Relaxed structures from a DFT study of one W atom on free-standing monolayer 1H-WSe2 with one W vacancy

They can include metastable forms and reference structures, such as a clean host or a free molecule. Learned potentials proposed many of the starting structures, and made any amorphous part.

A slab (54 Se and 27 W atoms, net moment 2 μB), relaxed in r2SCAN+rVV10:
81
Lattice="14.8463 8.5715 0 -14.8463 8.5715 0 0 0 17" pbc="T T F"
Se -3.3 1.905 6.834
Se -0.001 1.907 6.834
Se 3.298 1.905 6.833
Se -4.951 4.762 6.834
Se -1.651 4.763 6.833
Se 1.649 4.763 6.834
Se 4.949 4.761 6.834
Se 8.248 4.76 6.834
Se -13.199 7.62 6.834
Se -9.9 7.618 6.834
Se -6.6 7.618 6.833
Se -3.3 7.619 6.833
Se 0 7.62 6.835
Se 3.299 7.619 6.833
Se 6.598 7.618 6.834
Se 9.897 7.619 6.835
Se 13.195 7.621 6.834
Se -8.249 10.475 6.833
Se -4.949 10.475 6.834
Se -1.65 10.477 6.834
Se 1.649 10.476 6.835
Se 4.948 10.475 6.835
Se 8.247 10.475 6.834
Se -3.3 13.333 6.834
Se -0.001 13.335 6.835
Se 3.297 13.333 6.833
Se 6.596 13.332 6.834
W -0.002 0.001 8.5
W -4.951 2.857 8.5
W -1.651 2.859 8.5
W 1.649 2.858 8.5
W 4.948 2.855 8.499
W -6.601 5.714 8.5
W -3.301 5.715 8.5
W -0.001 5.715 8.5
W 3.299 5.714 8.5
W 6.599 5.713 8.5
W 9.897 5.713 8.5
W -11.549 8.572 8.5
W -8.249 8.57 8.499
W -4.95 8.57 8.499
W -1.651 8.572 8.499
W 1.65 8.571 8.5
W 4.949 8.57 8.5
W 8.247 8.571 8.5
W 11.546 8.573 8.501
W -6.6 11.427 8.5
W -3.3 11.428 8.5
W -0.001 11.429 8.5
W 3.298 11.429 8.5
W 6.598 11.428 8.5
W -1.651 14.287 8.5
W 1.649 14.287 8.5
W 4.947 14.284 8.5
Se -3.301 1.906 10.166
Se -0.001 1.906 10.165
Se 3.298 1.904 10.166
Se -4.95 4.762 10.165
Se -1.65 4.763 10.166
Se 1.649 4.763 10.166
Se 4.948 4.76 10.165
Se -13.199 7.62 10.166
Se -9.899 7.618 10.165
Se -6.6 7.618 10.166
Se -3.3 7.619 10.165
Se 0 7.62 10.165
Se 3.299 7.618 10.167
Se 6.598 7.617 10.166
Se 9.897 7.618 10.166
Se 13.195 7.621 10.167
Se -8.249 10.475 10.166
Se -4.95 10.475 10.165
Se -1.65 10.476 10.166
Se 1.649 10.476 10.166
Se 4.948 10.475 10.166
Se 8.247 10.475 10.167
Se -6.599 13.331 10.166
Se -3.3 13.333 10.166
Se -0.001 13.334 10.165
Se 3.298 13.333 10.167
Se 6.596 13.332 10.166
